Relaxed structures from a DFT study of SiH4 adsorbed on Ir(111) precovered with 7.8 F per nm²

They can include metastable forms and reference structures, such as a clean host or a free molecule. Learned potentials proposed many of the starting structures, and made any amorphous part.

A slab (F8H4Ir96Si), relaxed in rev-vdW-DF2 with the first 64 atoms held:
109
Lattice="10.9144 0 0 -5.4572 9.4522 0 0 0 32.5" pbc="T T F"
Ir 1.364 0.788 6
Ir 4.093 0.788 6
Ir 6.822 0.788 6
Ir 9.55 0.788 6
Ir 0 3.151 6
Ir 2.729 3.151 6
Ir 5.457 3.151 6
Ir 8.186 3.151 6
Ir -1.364 5.514 6
Ir 1.364 5.514 6
Ir 4.093 5.514 6
Ir 6.822 5.514 6
Ir -2.729 7.877 6
Ir 0 7.877 6
Ir 2.729 7.877 6
Ir 5.457 7.877 6
Ir 0 0 8.228
Ir 2.729 0 8.228
Ir 5.457 0 8.228
Ir 8.186 0 8.228
Ir -1.364 2.363 8.228
Ir 1.364 2.363 8.228
Ir 4.093 2.363 8.228
Ir 6.822 2.363 8.228
Ir -2.729 4.726 8.228
Ir 0 4.726 8.228
Ir 2.729 4.726 8.228
Ir 5.457 4.726 8.228
Ir -4.093 7.089 8.228
Ir -1.364 7.089 8.228
Ir 1.364 7.089 8.228
Ir 4.093 7.089 8.228
Ir 0 1.575 10.456
Ir 2.729 1.575 10.456
Ir 5.457 1.575 10.456
Ir 8.186 1.575 10.456
Ir -1.364 3.938 10.456
Ir 1.364 3.938 10.456
Ir 4.093 3.938 10.456
Ir 6.822 3.938 10.456
Ir -2.729 6.301 10.456
Ir 0 6.301 10.456
Ir 2.729 6.301 10.456
Ir 5.457 6.301 10.456
Ir -4.093 8.665 10.456
Ir -1.364 8.665 10.456
Ir 1.364 8.665 10.456
Ir 4.093 8.665 10.456
Ir 1.364 0.788 12.684
Ir 4.093 0.788 12.684
Ir 6.822 0.788 12.684
Ir 9.55 0.788 12.684
Ir 0 3.151 12.684
Ir 2.729 3.151 12.684
Ir 5.457 3.151 12.684
Ir 8.186 3.151 12.684
Ir -1.364 5.514 12.684
Ir 1.364 5.514 12.684
Ir 4.093 5.514 12.684
Ir 6.822 5.514 12.684
Ir -2.729 7.877 12.684
Ir 0 7.877 12.684
Ir 2.729 7.877 12.684
Ir 5.457 7.877 12.684
Ir 0.019 0.002 14.89
Ir 2.727 0.001 14.911
Ir 5.462 0.01 14.941
Ir 8.178 0.015 14.932
Ir 1.372 2.345 14.89
Ir 4.109 2.34 14.911
Ir 9.547 2.365 14.946
Ir -0.017 4.725 14.932
Ir 2.723 4.71 14.864
Ir 5.477 4.715 14.913
Ir -4.066 7.087 14.911
Ir -1.37 7.08 14.941
Ir 1.346 7.1 14.919
Ir 4.104 7.102 14.864
Ir 6.829 2.366 14.971
Ir 8.187 4.718 14.971
Ir 1.402 3.951 17.043
Ir 4.06 3.974 17.049
Ir 2.765 6.28 17.039
Ir 5.41 6.312 17.049
Ir 4.101 8.626 17.043
Ir 0.006 1.572 17.09
Ir 5.441 1.578 17.113
Ir 8.213 1.555 17.116
Ir -1.333 3.925 17.116
Ir 6.782 3.961 17.112
Ir -2.739 6.314 17.113
Ir 0.027 6.298 17.1
Ir 1.381 8.643 17.1
Ir -1.362 8.663 17.064
Ir 2.726 1.624 17.255
Ir -4.137 8.642 17.256
H -0.149 1.66 18.678
H 3.029 2.221 18.724
H -4.506 8.075 18.721
F 8.217 1.533 19.029
F 5.434 1.583 19.038
F -1.312 3.932 19.029
F 6.715 4 19.026
F -2.746 6.317 19.038
F 0.07 6.281 19.02
F 1.417 8.614 19.02
Si 2.237 0.283 19.142
F -1.942 8.999 19.785
H 1.43 0.758 20.286

A slab (F8H4Ir96Si), relaxed in rev-vdW-DF2 with the first 64 atoms held:
109
Lattice="10.9144 0 0 -5.4572 9.4522 0 0 0 32.5" pbc="T T F"
Ir 1.364 0.788 6
Ir 4.093 0.788 6
Ir 6.822 0.788 6
Ir 9.55 0.788 6
Ir 0 3.151 6
Ir 2.729 3.151 6
Ir 5.457 3.151 6
Ir 8.186 3.151 6
Ir -1.364 5.514 6
Ir 1.364 5.514 6
Ir 4.093 5.514 6
Ir 6.822 5.514 6
Ir -2.729 7.877 6
Ir 0 7.877 6
Ir 2.729 7.877 6
Ir 5.457 7.877 6
Ir 0 0 8.228
Ir 2.729 0 8.228
Ir 5.457 0 8.228
Ir 8.186 0 8.228
Ir -1.364 2.363 8.228
Ir 1.364 2.363 8.228
Ir 4.093 2.363 8.228
Ir 6.822 2.363 8.228
Ir -2.729 4.726 8.228
Ir 0 4.726 8.228
Ir 2.729 4.726 8.228
Ir 5.457 4.726 8.228
Ir -4.093 7.089 8.228
Ir -1.364 7.089 8.228
Ir 1.364 7.089 8.228
Ir 4.093 7.089 8.228
Ir 0 1.575 10.456
Ir 2.729 1.575 10.456
Ir 5.457 1.575 10.456
Ir 8.186 1.575 10.456
Ir -1.364 3.938 10.456
Ir 1.364 3.938 10.456
Ir 4.093 3.938 10.456
Ir 6.822 3.938 10.456
Ir -2.729 6.301 10.456
Ir 0 6.301 10.456
Ir 2.729 6.301 10.456
Ir 5.457 6.301 10.456
Ir -4.093 8.665 10.456
Ir -1.364 8.665 10.456
Ir 1.364 8.665 10.456
Ir 4.093 8.665 10.456
Ir 1.364 0.788 12.684
Ir 4.093 0.788 12.684
Ir 6.822 0.788 12.684
Ir 9.55 0.788 12.684
Ir 0 3.151 12.684
Ir 2.729 3.151 12.684
Ir 5.457 3.151 12.684
Ir 8.186 3.151 12.684
Ir -1.364 5.514 12.684
Ir 1.364 5.514 12.684
Ir 4.093 5.514 12.684
Ir 6.822 5.514 12.684
Ir -2.729 7.877 12.684
Ir 0 7.877 12.684
Ir 2.729 7.877 12.684
Ir 5.457 7.877 12.684
Ir 2.754 0.002 14.907
Ir 8.168 0.005 14.928
Ir 10.913 0.001 14.878
Ir 1.378 2.373 14.871
Ir 4.109 2.362 14.916
Ir 9.536 2.376 14.928
Ir 0.007 4.716 14.922
Ir 2.727 4.727 14.905
Ir 5.466 4.712 14.916
Ir -1.368 7.091 14.938
Ir 1.377 7.088 14.922
Ir 4.092 7.072 14.871
Ir 6.833 7.066 14.907
Ir 6.823 2.362 14.969
Ir -2.725 4.723 14.967
Ir 0.004 9.45 14.967
Ir 0.036 1.533 17.045
Ir 2.699 1.568 17.049
Ir 5.449 6.33 17.049
Ir 4.147 8.654 17.045
Ir 5.429 1.586 17.121
Ir 8.226 1.552 17.101
Ir -1.344 3.929 17.11
Ir 4.094 3.937 17.089
Ir 6.797 3.957 17.121
Ir -2.741 6.322 17.109
Ir -0.001 6.301 17.054
Ir -4.122 8.681 17.05
Ir -1.389 8.664 17.109
Ir 1.381 8.651 17.11
Ir 1.359 3.9 17.246
Ir 2.759 6.324 17.247
H 1.164 3.254 18.714
H 4.22 3.862 18.681
H 3.235 6.831 18.705
F 8.287 1.517 19.015
F 5.406 1.576 19.033
F -1.33 3.935 19.034
F 6.795 3.982 19.033
F -2.802 6.36 19.029
F 1.384 8.636 19.034
F -1.452 8.698 19.029
Si 1.854 5.232 19.143
F 0.592 5.959 19.82
H 2.689 4.752 20.263

A slab (F8H4Ir96Si), relaxed in rev-vdW-DF2 with the first 64 atoms held:
109
Lattice="10.9144 0 0 -5.4572 9.4522 0 0 0 32.5" pbc="T T F"
Ir 1.364 0.788 6
Ir 4.093 0.788 6
Ir 6.822 0.788 6
Ir 9.55 0.788 6
Ir 0 3.151 6
Ir 2.729 3.151 6
Ir 5.457 3.151 6
Ir 8.186 3.151 6
Ir -1.364 5.514 6
Ir 1.364 5.514 6
Ir 4.093 5.514 6
Ir 6.822 5.514 6
Ir -2.729 7.877 6
Ir 0 7.877 6
Ir 2.729 7.877 6
Ir 5.457 7.877 6
Ir 0 0 8.228
Ir 2.729 0 8.228
Ir 5.457 0 8.228
Ir 8.186 0 8.228
Ir -1.364 2.363 8.228
Ir 1.364 2.363 8.228
Ir 4.093 2.363 8.228
Ir 6.822 2.363 8.228
Ir -2.729 4.726 8.228
Ir 0 4.726 8.228
Ir 2.729 4.726 8.228
Ir 5.457 4.726 8.228
Ir -4.093 7.089 8.228
Ir -1.364 7.089 8.228
Ir 1.364 7.089 8.228
Ir 4.093 7.089 8.228
Ir 0 1.575 10.456
Ir 2.729 1.575 10.456
Ir 5.457 1.575 10.456
Ir 8.186 1.575 10.456
Ir -1.364 3.938 10.456
Ir 1.364 3.938 10.456
Ir 4.093 3.938 10.456
Ir 6.822 3.938 10.456
Ir -2.729 6.301 10.456
Ir 0 6.301 10.456
Ir 2.729 6.301 10.456
Ir 5.457 6.301 10.456
Ir -4.093 8.665 10.456
Ir -1.364 8.665 10.456
Ir 1.364 8.665 10.456
Ir 4.093 8.665 10.456
Ir 1.364 0.788 12.684
Ir 4.093 0.788 12.684
Ir 6.822 0.788 12.684
Ir 9.55 0.788 12.684
Ir 0 3.151 12.684
Ir 2.729 3.151 12.684
Ir 5.457 3.151 12.684
Ir 8.186 3.151 12.684
Ir -1.364 5.514 12.684
Ir 1.364 5.514 12.684
Ir 4.093 5.514 12.684
Ir 6.822 5.514 12.684
Ir -2.729 7.877 12.684
Ir 0 7.877 12.684
Ir 2.729 7.877 12.684
Ir 5.457 7.877 12.684
Ir -0.002 0.001 14.878
Ir 2.754 0.002 14.907
Ir 8.168 0.006 14.927
Ir 1.378 2.373 14.87
Ir 4.11 2.362 14.917
Ir 9.536 2.376 14.928
Ir 0.007 4.716 14.922
Ir 2.727 4.727 14.906
Ir 5.466 4.712 14.917
Ir -1.367 7.091 14.938
Ir 1.376 7.088 14.922
Ir 4.091 7.072 14.871
Ir 6.833 7.066 14.907
Ir 6.824 2.362 14.969
Ir -2.725 4.723 14.966
Ir 0.004 9.451 14.966
Ir 0.036 1.533 17.045
Ir 2.7 1.568 17.049
Ir 5.449 6.33 17.049
Ir 4.147 8.655 17.045
Ir 5.43 1.586 17.121
Ir 8.227 1.552 17.1
Ir -1.345 3.93 17.109
Ir 4.095 3.937 17.09
Ir 6.798 3.957 17.121
Ir -2.742 6.323 17.109
Ir 0 6.302 17.055
Ir -4.122 8.681 17.05
Ir -1.389 8.665 17.109
Ir 1.381 8.652 17.109
Ir 1.359 3.9 17.247
Ir 2.76 6.325 17.247
H 1.14 3.225 18.698
H 4.228 3.858 18.681
H 3.223 6.839 18.707
F 8.287 1.517 19.015
F 5.409 1.575 19.032
F -1.332 3.937 19.034
F 6.797 3.981 19.032
F -2.8 6.36 19.029
F 1.383 8.637 19.034
F -1.451 8.697 19.029
Si 1.847 5.233 19.142
F 0.58 5.966 19.805
H 2.672 4.758 20.273

A slab (F8H4Ir96Si), relaxed in rev-vdW-DF2 with the first 64 atoms held:
109
Lattice="10.9144 0 0 -5.4572 9.4522 0 0 0 32.5" pbc="T T F"
Ir 1.364 0.788 6
Ir 4.093 0.788 6
Ir 6.822 0.788 6
Ir 9.55 0.788 6
Ir 0 3.151 6
Ir 2.729 3.151 6
Ir 5.457 3.151 6
Ir 8.186 3.151 6
Ir -1.364 5.514 6
Ir 1.364 5.514 6
Ir 4.093 5.514 6
Ir 6.822 5.514 6
Ir -2.729 7.877 6
Ir 0 7.877 6
Ir 2.729 7.877 6
Ir 5.457 7.877 6
Ir 0 0 8.228
Ir 2.729 0 8.228
Ir 5.457 0 8.228
Ir 8.186 0 8.228
Ir -1.364 2.363 8.228
Ir 1.364 2.363 8.228
Ir 4.093 2.363 8.228
Ir 6.822 2.363 8.228
Ir -2.729 4.726 8.228
Ir 0 4.726 8.228
Ir 2.729 4.726 8.228
Ir 5.457 4.726 8.228
Ir -4.093 7.089 8.228
Ir -1.364 7.089 8.228
Ir 1.364 7.089 8.228
Ir 4.093 7.089 8.228
Ir 0 1.575 10.456
Ir 2.729 1.575 10.456
Ir 5.457 1.575 10.456
Ir 8.186 1.575 10.456
Ir -1.364 3.938 10.456
Ir 1.364 3.938 10.456
Ir 4.093 3.938 10.456
Ir 6.822 3.938 10.456
Ir -2.729 6.301 10.456
Ir 0 6.301 10.456
Ir 2.729 6.301 10.456
Ir 5.457 6.301 10.456
Ir -4.093 8.665 10.456
Ir -1.364 8.665 10.456
Ir 1.364 8.665 10.456
Ir 4.093 8.665 10.456
Ir 1.364 0.788 12.684
Ir 4.093 0.788 12.684
Ir 6.822 0.788 12.684
Ir 9.55 0.788 12.684
Ir 0 3.151 12.684
Ir 2.729 3.151 12.684
Ir 5.457 3.151 12.684
Ir 8.186 3.151 12.684
Ir -1.364 5.514 12.684
Ir 1.364 5.514 12.684
Ir 4.093 5.514 12.684
Ir 6.822 5.514 12.684
Ir -2.729 7.877 12.684
Ir 0 7.877 12.684
Ir 2.729 7.877 12.684
Ir 5.457 7.877 12.684
Ir 0.001 -0.001 14.867
Ir 8.165 0.012 14.931
Ir 4.12 2.348 14.909
Ir 1.366 2.362 14.867
Ir 9.529 2.375 14.931
Ir -0.02 4.739 14.931
Ir 2.73 4.725 14.867
Ir 5.484 4.711 14.908
Ir -4.066 7.074 14.908
Ir 1.343 7.101 14.932
Ir 4.094 7.088 14.867
Ir -2.702 9.437 14.909
Ir 6.824 2.361 14.973
Ir -2.726 4.725 14.973
Ir -1.361 7.088 14.974
Ir 0.003 9.45 14.975
Ir 0.045 1.549 17.051
Ir 2.688 1.599 17.056
Ir 5.419 1.598 17.12
Ir 8.226 1.552 17.107
Ir -1.324 3.915 17.106
Ir 1.409 3.912 17.051
Ir 4.053 3.962 17.056
Ir 6.783 3.961 17.118
Ir -2.768 6.324 17.12
Ir 0.041 6.278 17.11
Ir 2.774 6.275 17.051
Ir 5.417 6.324 17.056
Ir 1.405 8.641 17.11
Ir 4.138 8.639 17.051
Ir -4.133 8.688 17.056
Ir -1.403 8.687 17.12
F 8.267 1.527 19.016
F 5.372 1.626 19.027
F -1.281 3.892 19.016
F 6.734 3.99 19.027
F -2.815 6.35 19.027
F 0.082 6.253 19.018
F 1.448 8.617 19.018
F -1.451 8.714 19.027
H -1.252 2.37 21.541
H 7.228 2.453 21.599
H -2.391 4.523 21.626
Si 8.479 3.104 22.076
H 8.523 3.058 23.566

A slab (F8H4Ir96Si), relaxed in rev-vdW-DF2 with the first 64 atoms held:
109
Lattice="10.9144 0 0 -5.4572 9.4522 0 0 0 32.5" pbc="T T F"
Ir 1.364 0.788 6
Ir 4.093 0.788 6
Ir 6.822 0.788 6
Ir 9.55 0.788 6
Ir 0 3.151 6
Ir 2.729 3.151 6
Ir 5.457 3.151 6
Ir 8.186 3.151 6
Ir -1.364 5.514 6
Ir 1.364 5.514 6
Ir 4.093 5.514 6
Ir 6.822 5.514 6
Ir -2.729 7.877 6
Ir 0 7.877 6
Ir 2.729 7.877 6
Ir 5.457 7.877 6
Ir 0 0 8.228
Ir 2.729 0 8.228
Ir 5.457 0 8.228
Ir 8.186 0 8.228
Ir -1.364 2.363 8.228
Ir 1.364 2.363 8.228
Ir 4.093 2.363 8.228
Ir 6.822 2.363 8.228
Ir -2.729 4.726 8.228
Ir 0 4.726 8.228
Ir 2.729 4.726 8.228
Ir 5.457 4.726 8.228
Ir -4.093 7.089 8.228
Ir -1.364 7.089 8.228
Ir 1.364 7.089 8.228
Ir 4.093 7.089 8.228
Ir 0 1.575 10.456
Ir 2.729 1.575 10.456
Ir 5.457 1.575 10.456
Ir 8.186 1.575 10.456
Ir -1.364 3.938 10.456
Ir 1.364 3.938 10.456
Ir 4.093 3.938 10.456
Ir 6.822 3.938 10.456
Ir -2.729 6.301 10.456
Ir 0 6.301 10.456
Ir 2.729 6.301 10.456
Ir 5.457 6.301 10.456
Ir -4.093 8.665 10.456
Ir -1.364 8.665 10.456
Ir 1.364 8.665 10.456
Ir 4.093 8.665 10.456
Ir 1.364 0.788 12.684
Ir 4.093 0.788 12.684
Ir 6.822 0.788 12.684
Ir 9.55 0.788 12.684
Ir 0 3.151 12.684
Ir 2.729 3.151 12.684
Ir 5.457 3.151 12.684
Ir 8.186 3.151 12.684
Ir -1.364 5.514 12.684
Ir 1.364 5.514 12.684
Ir 4.093 5.514 12.684
Ir 6.822 5.514 12.684
Ir -2.729 7.877 12.684
Ir 0 7.877 12.684
Ir 2.729 7.877 12.684
Ir 5.457 7.877 12.684
Ir -0.001 0.001 14.878
Ir 2.754 0.001 14.907
Ir 8.168 0.005 14.928
Ir 1.378 2.372 14.871
Ir 4.11 2.362 14.917
Ir 9.536 2.376 14.928
Ir 0.008 4.716 14.922
Ir 2.728 4.726 14.906
Ir 5.467 4.712 14.917
Ir -1.367 7.091 14.937
Ir 1.377 7.088 14.922
Ir 4.092 7.072 14.871
Ir 6.833 7.066 14.907
Ir 6.824 2.361 14.969
Ir -2.725 4.723 14.966
Ir 0.004 9.45 14.966
Ir 0.036 1.533 17.045
Ir 2.7 1.568 17.049
Ir 5.449 6.33 17.049
Ir 4.148 8.654 17.045
Ir 5.43 1.586 17.121
Ir 8.227 1.551 17.1
Ir -1.344 3.929 17.11
Ir 4.096 3.937 17.09
Ir 6.799 3.956 17.121
Ir -2.741 6.322 17.109
Ir 0 6.301 17.054
Ir -4.122 8.681 17.05
Ir -1.389 8.664 17.109
Ir 1.382 8.651 17.11
Ir 1.359 3.9 17.247
Ir 2.759 6.324 17.248
H 1.153 3.234 18.704
H 4.227 3.86 18.682
H 3.233 6.838 18.704
F 8.288 1.516 19.015
F 5.409 1.574 19.032
F -1.329 3.935 19.034
F 6.798 3.98 19.032
F -2.799 6.359 19.029
F 1.383 8.636 19.034
F -1.449 8.696 19.029
Si 1.849 5.232 19.144
F 0.587 5.963 19.817
H 2.681 4.754 20.268
